Relaxed structures: amorphous Al69Zr17Hf14 oxide

A learned potential made each cell by melting and quenching, and DFT then relaxed it at 0 K.

A cell of the glass, with its volume free (Al26Hf5O63Zr7), relaxed in r2SCAN+rVV10:
101
Lattice="10.4761 0 0 0 10.4761 0 0 0 10.4761" pbc="T T T"
O 1.805 3.166 0.071
Al 7.058 1.728 0.267
Zr 1.168 8.12 0.615
O 5.882 0.302 0.731
Al 4.528 1.487 0.719
O 5.566 2.814 0.85
Al 5.058 4.548 0.854
O 9.98 4.631 0.912
O 4.207 6.28 0.904
O 0.921 10.311 1.012
O 6.994 7.979 1.14
Al 9.802 0.593 1.243
O 6.742 5.243 1.21
O 2.937 1.302 1.364
O 2.944 8.809 1.425
O 10.325 2.253 1.629
Al 8.832 3.342 1.632
O 1.473 6.311 1.628
Zr 5.112 9.101 1.74
O 9.985 7.81 1.788
O 7.824 1.852 1.922
O 3.549 4.154 1.994
Hf 1.798 2.997 2.12
Al 3.04 5.852 2.195
Al 6.755 6.576 2.43
Al 2.317 10.317 2.504
Hf 10.121 5.855 2.621
O 9.252 10.183 2.657
O 5.439 7.697 3.113
Al 7.883 0.693 3.204
O 8.849 4.197 3.204
O 4.012 10.197 3.172
O 1.819 1.448 3.429
O 8.245 6.913 3.365
Al 10.088 8.724 3.357
O 6.485 10.206 3.398
O 1.085 4.406 3.485
O 1.344 9.193 3.608
O 3.182 6.408 3.849
O 6.017 5.572 3.927
O 0.244 6.985 4.204
O 8.669 1.62 4.501
Al 4.781 6.763 4.5
Al 8.784 3.369 4.754
O 9.196 8.97 4.943
Zr 5.132 10.075 4.923
Al 8.03 7.663 4.953
Al 2.029 1.485 5.138
Zr 1.949 7.711 5.067
Al 1.177 4.53 5.271
O 7.232 3.56 5.548
Al 6.653 5.167 5.488
O 4.108 8.13 5.522
O 6.589 8.456 5.603
O 3.308 0.426 5.675
O 2.268 3.175 5.692
O 9.961 4.225 5.822
O 0.593 0.887 5.852
Zr 9.318 0.291 5.969
O 6.201 0.905 5.986
O 7.991 6.262 6.037
O 1.79 5.917 6.205
O 5.305 5.896 6.372
O 1.66 8.877 6.692
Hf 6.651 2.367 7.24
O 4.825 3.324 7.237
O 8.599 1.669 7.341
Al 3.065 3.071 7.294
Hf 5.504 8.004 7.269
Al 2.749 10.256 7.318
Hf 9.146 5.421 7.534
O 0.007 6.983 7.654
O 4.474 9.683 7.659
O 2.409 1.55 7.842
O 9.614 9.88 7.828
O 7.589 4.218 8.049
Al 4.67 5.026 7.993
O 2.902 4.634 8.137
Al 1.543 5.868 8.101
Al 0.464 8.683 8.128
O 4.543 6.761 8.481
O 0.247 4.642 8.611
O 6.782 8.931 8.628
Al 9.18 0.853 8.794
O 1.766 9.769 8.919
O 6.529 1.278 8.992
Al 5.379 10.243 9.235
O 8.127 6.319 9.312
O -0.001 1.859 9.408
O 5.48 4.657 9.55
O 2.109 7.048 9.453
O 4.013 0.937 9.625
Al 7.255 4.774 9.829
O 10.13 8.371 9.762
Zr 1.964 1.091 9.872
Al 0.157 3.581 10.021
Al 3.835 7.297 9.972
Zr 8.113 8.242 10.02
O 4.716 8.793 10.167
O 8.584 0.282 10.389
O 8.107 3.246 10.405

A cell of the glass, with its volume free (Al26Hf5O61Zr6), relaxed in r2SCAN+rVV10:
98
Lattice="10.2432 0 0 0 10.2432 0 0 0 10.2432" pbc="T T T"
O 5.891 6.569 0.057
O 2.282 9.378 0.2
O 9.545 5.126 0.403
O 0.894 2.864 0.486
O 7.873 8.153 0.499
Zr 7.571 0.001 0.719
O 3.774 3.658 0.872
Al 9.018 6.79 1.054
Al 3.145 5.291 1.233
O 6.206 3.758 1.449
O 4.467 8.828 1.418
O 8.662 2.793 1.583
O 9.356 0.167 1.808
O 6.143 0.992 1.785
Al 0.4 4.113 1.864
Hf 6.044 7.442 1.95
Al 2.819 9.297 1.937
O 1.614 5.425 2.048
O 7.53 6.081 1.976
Zr 4.578 2.339 2.138
Al 7.696 4.301 2.328
O 4.383 6.038 2.269
O 2.963 0.798 2.356
O 9.83 7.332 2.541
Al 9.497 1.651 2.748
O 7.198 9.221 2.711
O 9.375 4.705 2.947
O 1.831 8.375 2.95
O 0.64 2.707 3.002
Al 1.235 6.731 3.378
Zr 9.364 9.031 3.428
Al 6.586 0.625 3.535
Al 1.961 1.691 3.556
O 3.173 3.082 3.558
O 0.494 0.442 3.933
O 5.646 2.159 3.901
O 5.602 7.324 4.048
O 8.272 1.217 4.073
O 7.3 4.085 4.052
Al 4.31 6.114 4.068
O 2.668 6.407 4.503
O 0.415 5.8 4.795
Hf 9.11 4.591 4.911
O 5.678 10.089 4.855
O 4.692 4.664 4.999
O 8.041 8.633 5
Al 5.999 3.453 5.108
O 0.222 8.257 5.1
O 2.55 1.304 5.217
Al 6.286 8.456 5.209
Al 3.361 3.446 5.315
O 3.347 9.148 5.558
Zr 1.398 9.768 5.627
Al 4.246 0.582 5.667
Al 8.945 1.421 5.73
O 9.896 2.934 5.856
O 8.107 5.941 6.03
Al 1.753 6.054 6.066
O 4.558 2.384 6.214
O 2.079 4.225 6.289
O 9.956 0.217 6.551
O 6.986 3.648 6.576
Hf 8.967 7.734 6.59
O 6.281 7.963 6.87
O 7.772 1.263 7.018
O 3.081 6.865 7.038
Al 0.915 3.194 7.286
O 0.419 6.742 7.271
Al 3.479 8.71 7.278
O 4.298 0.164 7.416
Al 7.23 5.204 7.469
O 1.805 9.186 7.777
Al 6.965 2.477 8.015
O 5.583 5.624 8.038
Al 4.062 1.775 8.12
O 2.343 2.284 8.064
O 8.415 8.993 8.105
Al 9.082 0.45 8.186
O 0.087 4.388 8.32
O 10.193 2.002 8.371
Al 4.05 6.428 8.386
O 8.243 6.459 8.406
O 5.375 2.749 8.757
Al 10.005 6.023 8.822
Hf 6.688 7.897 8.847
O 4.311 8.157 8.798
O 7.513 4.016 8.942
Al 1.009 8.731 9.352
O 7.965 1.441 9.451
O 0.037 10.178 9.516
Hf 1.606 1.296 9.704
O 6.074 9.668 9.679
O 3.702 1.025 9.81
Zr 9.226 3.196 9.789
O 3.454 5.599 9.763
Zr 5.452 4.493 9.988
O 0.181 7.323 9.954
Al 4.289 9.553 9.992

A cell of the glass, with its volume free (Al26Hf6O63Zr6), relaxed in r2SCAN+rVV10:
101
Lattice="10.4544 0 0 0 10.4544 0 0 0 10.4544" pbc="T T T"
O 1.171 3.773 0.181
O 4.827 4.871 0.296
Al 8.61 6.658 0.278
Al 0.748 2.077 0.433
O 7.084 5.735 0.384
O 0.208 6.915 0.4
Zr 9.412 9.541 0.535
O 7.409 10.316 0.541
Al 8.508 3.751 0.677
Al 1.864 7.733 0.685
O 4.442 1.419 0.815
O 2.394 5.879 0.797
Zr 6.312 1.524 1.054
Al 0.68 5.206 1.129
O 1.033 9.26 1.274
O 9.58 2.572 1.463
O 6.943 3.387 1.499
O 9.322 5.202 1.507
O 5.88 8.63 1.456
Al 4.173 8.983 1.499
Al 6.01 4.952 1.698
O 8.588 7.765 1.875
O 1.303 1.478 1.963
O 3.127 7.685 2.094
Al 3.002 5.907 2.535
O 9.038 10.305 2.457
Al 1.771 10.367 2.495
O 3.512 10.185 2.608
O 4.498 4.907 2.76
O 1.339 5.147 2.764
Al 8.784 6.344 2.899
Hf 7.267 9.223 2.878
O 6.227 0.614 3.076
O 7.186 5.649 3.065
Zr 9.989 1.657 3.228
Al 4.511 10.448 4.038
O 0.899 0.178 4.053
O 5.497 8.915 4.207
O 9.899 6.348 4.257
O 0.128 3.312 4.396
Al 0.704 5.069 4.378
O 3.009 6.054 4.357
O 8.446 1.733 4.45
O 7.874 8.121 4.52
O 6.015 3.797 4.627
Al 4.417 4.771 4.581
O 4.459 1.603 4.735
Al 6.83 5.348 4.753
Zr 6.639 1.898 5.049
O 5.375 6.207 5.103
O 3.182 9.599 5.116
Hf 3.97 7.693 5.198
Al 9.154 7.312 5.761
Al 6.693 8.742 5.889
O 1.404 4.717 5.953
O 8.003 5.573 5.953
Hf 1.445 10.191 5.966
O 6.595 0.054 6.055
Al 0.686 3.102 6.086
O 3.821 4.033 6.148
O 10.392 8.829 6.106
O 1.949 1.852 6.158
Al 3.666 2.233 6.169
O 5.189 8.209 6.73
O 2.763 7.198 6.755
O 6.942 2.516 7.015
Al 2.758 5.39 7.005
O 10.003 6.325 7.007
O 8.081 8.321 6.964
O 9.831 3.064 7.258
O 4.702 1.456 7.378
O 0.118 0.556 7.463
Al 9.309 9.519 7.488
Zr 8.546 4.673 7.716
Al 6.495 0.689 7.785
O 2.572 9.95 7.894
O 8.224 0.367 8.149
Al 5.674 3.088 8.225
O 6.519 4.676 8.356
O 1.637 5.184 8.427
O 4.057 5.792 8.44
Zr 3.944 8.174 8.432
Al 9.308 1.755 8.477
Hf 0.449 6.833 8.663
O 5.598 9.893 8.813
O 3.962 3.063 8.928
O 10.408 8.967 8.924
Al 1.11 10.447 8.889
O 9.208 5.766 9.283
Hf 3.989 0.906 9.371
O 6.169 1.802 9.39
O 2.184 7.67 9.398
O 8.651 3.158 9.456
Al 5.724 5.769 9.504
O 5.559 7.502 9.523
O 2.006 1.288 9.735
Hf 3.028 4.557 9.81
O 8.172 8.224 9.949
O 10.115 0.869 9.978
Al 6.503 8.903 10.106
O 3.684 9.41 10.339

A cell of the glass, with its volume free (Al26Hf5O63Zr7), relaxed in r2SCAN+rVV10:
101
Lattice="10.5389 0 0 0 10.5389 0 0 0 10.5389" pbc="T T T"
Al 8.165 2.997 0.01
O 7.35 4.649 0.169
Al 2.906 4.595 0.386
Al 2.65 1.67 0.654
O 4.648 4.574 0.916
O 1.964 5.997 0.884
Hf 9.464 8.433 1.29
O 3.496 8.091 1.433
O 0.917 8.194 1.365
O 2.455 3.202 1.517
Al 5.278 8.115 1.476
O 10.308 10.535 1.623
O 2.979 0.321 1.709
O 8.418 2.375 1.663
O 5.371 2.003 1.931
O 5.756 9.687 2.192
Al 1.019 6.377 2.315
Al 5.086 3.7 2.406
O 9.787 6.581 2.399
O 5.972 6.836 2.355
Al 9.611 1.336 2.59
Al 6.981 1.882 2.724
Zr 2.181 9.221 2.665
Al 4.453 0.617 2.836
O 8.226 8.508 2.871
Al 1.88 3.164 3.186
O 1.49 4.929 3.244
O 8.14 0.596 3.255
O 0.297 2.33 3.434
O 6.688 3.509 3.436
Al 7.036 9.742 3.488
O 3.323 1.931 3.724
O 4.452 4.78 3.688
Al 8.675 6.979 3.694
O 1.817 7.302 3.744
Al 5.659 6.148 3.859
O 5.873 0.846 4.003
O 3.746 9.77 3.952
O 0.777 9.458 4.242
O 7.391 5.984 4.39
Hf 2.771 5.668 4.743
O 4.475 7.02 4.831
Al 7.421 4.029 4.947
O 2.1 3.599 5.052
O 6.756 8.988 5.093
O 9.578 7.209 5.172
Al 0.712 7.864 5.295
O 9.652 1.034 5.417
Al 2.988 2.118 5.441
O 9.098 4.331 5.438
Al 5.811 1.471 5.595
Hf 4.59 8.863 5.578
Al 0.469 10.503 5.596
Zr 0.111 3.065 5.661
O 7.279 2.355 5.858
O 1.621 1.21 6.036
O 1.465 6.449 6.125
O 4.541 2.563 6.23
O 6.44 4.826 6.197
O 2.885 8.736 6.458
O 5.585 0.118 6.619
Al 8.529 1.437 6.678
O 3.585 5.186 6.677
Zr 8.194 6.193 6.657
O 0.384 9.109 6.753
Al 4.994 4.214 6.908
Al 6.978 9.354 6.884
O 0.999 3.958 7.287
O 9.655 2.486 7.428
O 8.247 8.142 7.351
O 5.595 8.29 7.435
O 8.003 0.122 7.656
Zr 2.043 5.609 7.98
O 9.717 6.088 8
O 3.324 0.651 8.104
Hf 2.258 9.586 8.118
O 7.239 5.844 8.498
O 5.194 3.84 8.582
Zr 9.899 8.179 8.574
Zr 5.016 1.613 8.777
O 1.405 7.387 8.935
Zr 0.341 2.946 9.009
Al 5.239 8.702 9.114
O 0.552 9.776 9.242
Al 7.726 0.407 9.447
O 6.019 10.258 9.381
O 1.948 4.108 9.506
O 3.611 6.015 9.529
O 3.497 8.753 9.45
O 6.932 2.024 9.65
Al 8.641 5.579 9.617
O 9.258 1.534 9.81
O 9.558 4.084 9.937
Hf 5.679 5.432 9.867
O 3.995 2.063 10.243
O 8.785 9.624 10.196
O 1.187 1.51 10.273
O 9.21 7.124 10.291
O 5.761 7.549 10.343
Al 10.374 0.33 10.409
Al 2.659 7.387 10.438

A cell of the glass, with its volume free (Al26Hf5O61Zr6), relaxed in r2SCAN+rVV10:
98
Lattice="10.3585 0 0 0 10.3585 0 0 0 10.3585" pbc="T T T"
Zr 7.959 8.35 0.095
Zr 10.338 1.446 0.316
O 6.307 1.53 0.441
Hf 2.999 3.186 0.729
O 9.48 9.76 0.7
Zr 6.863 3.625 0.774
Al 0.439 6.217 1.088
O 1.324 7.768 1.169
O 4.9 4.06 1.307
O 6.475 8.284 1.264
O 3.663 9.356 1.278
O 8.756 2.593 1.391
O 1.127 2.651 1.496
O 9.261 7.18 1.539
O 4.221 6.54 1.57
O 3.817 1.719 1.93
Al 0.066 8.817 1.909
Al 5.525 1.381 1.987
O 7.266 5.056 2.331
O 0.953 0.027 2.445
O 2.489 4.48 2.4
O 10.315 5.039 2.367
Zr 4.884 8.226 2.502
Al 4.084 5.116 2.747
Al 8.768 5.852 2.672
O 6.601 2.527 2.807
O 5.537 10.306 2.939
Al 1 3.552 3.037
Al 8.41 2.218 3.135
Zr 2.92 0.484 3.25
O 8.353 0.403 3.446
O 10.111 2.076 3.719
O 10.06 8.698 3.655
Al 10.119 0.178 3.832
Al 6.573 4.148 3.829
O 3.223 8.907 3.774
O 4.832 4.055 4.048
O 6.602 8.233 3.977
Al 6.89 9.971 4.021
O 2.107 2.384 4.107
O 4.133 6.481 4.124
O 8.812 6.454 4.326
O 8.097 3.518 4.433
O 1.442 6.525 4.659
Al 10.251 7.361 4.723
Al 2.897 7.557 4.792
O 4.046 1 4.937
O 0.365 4.112 5.026
O 6.49 5.542 5.042
Al 7.268 7.063 5.064
O 0.703 0.262 5.343
Al 0.625 2.141 5.374
Al 3.307 2.62 5.508
Al 4.757 5.289 5.605
O 6.724 0.119 5.655
Al 9.051 3.989 5.825
O 3.162 4.447 5.791
Al 1.588 5.114 5.787
Al 5.194 0.654 6.417
O 10.185 7.737 6.394
O 2.575 8.206 6.384
O 9.482 2.408 6.454
O 1.853 2.37 6.618
O 7.348 7.632 6.717
O 4.777 6.668 6.882
O 4.2 2.046 7.037
O 5.546 4.265 6.999
O 8.676 5.192 7.05
Hf 0.861 9.385 7.141
O 8.907 9.943 7.108
O 5.215 9.412 7.235
Al 7.159 9.372 7.151
O 1.145 5.396 7.455
Al 3.978 8.191 7.525
Al 9.278 1.194 7.661
O 6.374 1.456 7.841
Zr 6.592 5.824 7.856
Hf 9.882 6.616 8.076
O 0.531 0.762 8.216
Al 5.379 2.936 8.17
O 2.74 9.88 8.17
Hf 2.508 1.567 8.358
O 0.607 8.254 8.832
Al 1.526 4.71 9.015
O 7.183 9.574 9.051
O 6.684 3.794 9.195
O 8.241 6.846 9.162
O 3.554 7.697 9.237
O 8.716 1.602 9.286
Al 7.067 0.953 9.351
O 4.038 2.552 9.411
O 1.384 3.019 9.395
O 5.777 6.239 9.553
O 0.257 5.61 9.832
O 2.963 5.049 9.934
Al 4.184 6.301 10.172
Hf 2.355 9.055 10.161
O 1.919 0.678 10.314

A cell of the glass, with its volume free (Al26Hf6O63Zr6), relaxed in r2SCAN+rVV10:
101
Lattice="10.4953 0 0 0 10.4953 0 0 0 10.4953" pbc="T T T"
Zr 6.712 4.812 0.042
O 9.013 9.061 0.026
O 2.085 4.494 0.054
Al 0.117 8.43 0.225
O 2.911 2.044 0.252
Hf 8.859 2.264 0.293
O 0.303 1.594 0.386
O 4.689 4.249 0.436
O 3.026 9.774 0.351
O 6.659 9.074 0.577
O 5.252 0.999 0.824
Al 5.444 7.854 0.904
Hf 1.832 0.643 1.35
O 6.274 6.381 1.438
O 0.139 7.177 1.487
Al 8.132 9.542 1.517
O 0.557 9.608 1.528
O 7.251 3.376 1.628
Hf 3.162 3.708 1.598
O 8.029 0.804 1.731
O 9.682 3.98 1.809
Al 10.219 5.66 2.177
Hf 6.184 1.64 2.351
O 4.635 8.098 2.438
O 1.641 2.467 2.577
O 3.812 5.254 2.779
Al 0.158 8.62 2.916
O 8.804 8.686 2.888
O 4.295 2.619 3.01
Al 7.99 4.366 3.007
O 2.82 0.151 3.129
Al 5.414 6.43 3.099
Al 0.123 3.295 3.347
O 0.972 4.965 3.26
O 8.81 6.021 3.268
Al 4.214 9.561 3.298
O 5.596 0.134 3.641
O 6.411 4.959 3.593
O 1.42 7.754 3.828
Al 8.163 7.515 4.047
O 8.901 3.329 4.091
O 6.453 7.583 4.186
Zr 2.444 6.071 4.28
O 0.252 9.796 4.311
O 6.482 2.477 4.375
Zr 2.613 1.82 4.525
Hf 4.925 3.982 4.498
O 0.593 2.298 4.767
O 4.477 6.263 4.792
O 3.629 8.711 4.766
Al 1.871 9.167 5.02
O 8.124 0.701 5.143
O 2.826 4 5.098
Al 6.134 0.767 5.353
Al 5.141 7.972 5.379
Al 9.415 10.051 5.437
Al 7.953 2.53 5.461
O 8.778 8.313 5.58
O 4.37 2.056 5.69
O 2.294 0.301 5.774
O 1.696 6.041 6.145
O 5.735 9.675 6.071
Al 10.456 2.149 6.408
O 5.595 4.336 6.406
O 9.094 3.221 6.705
O 1.403 8.705 6.718
O 10.286 0.413 6.815
O 6.706 1.906 6.809
Al 2.021 4.382 6.805
O 7.826 5.888 7.012
O 5.427 7.381 7.01
O 1.408 2.704 7.146
Al 4.792 2.952 7.192
Al 6.098 5.788 7.241
Al 8.505 7.525 7.163
Al 1.489 10.401 7.328
Al 1.225 7.154 7.615
Al 5.668 9.063 7.725
O 9.98 6.886 7.804
O 3.43 4.044 7.882
O 0.9 4.833 8.199
Hf 9.355 4.853 8.219
O 7.485 8.546 8.151
O 2.784 6.858 8.404
O 4.007 9.312 8.453
Al 6.825 1.663 8.588
O 2.119 0.829 8.685
O 5.034 2.185 8.704
O 6.112 10.451 8.824
O 5.684 5.468 8.902
Zr 1.397 2.82 9.315
O 9.915 3.187 9.304
O 8.269 0.845 9.42
O 1.178 8.381 9.375
O 7.352 3.128 9.51
Zr 3.655 5.41 9.454
Al 2.974 8.357 9.544
Al 7.637 9.656 9.522
Zr 4.149 0.594 9.635
O 8.484 5.515 9.893
O 4.14 7.285 10.398
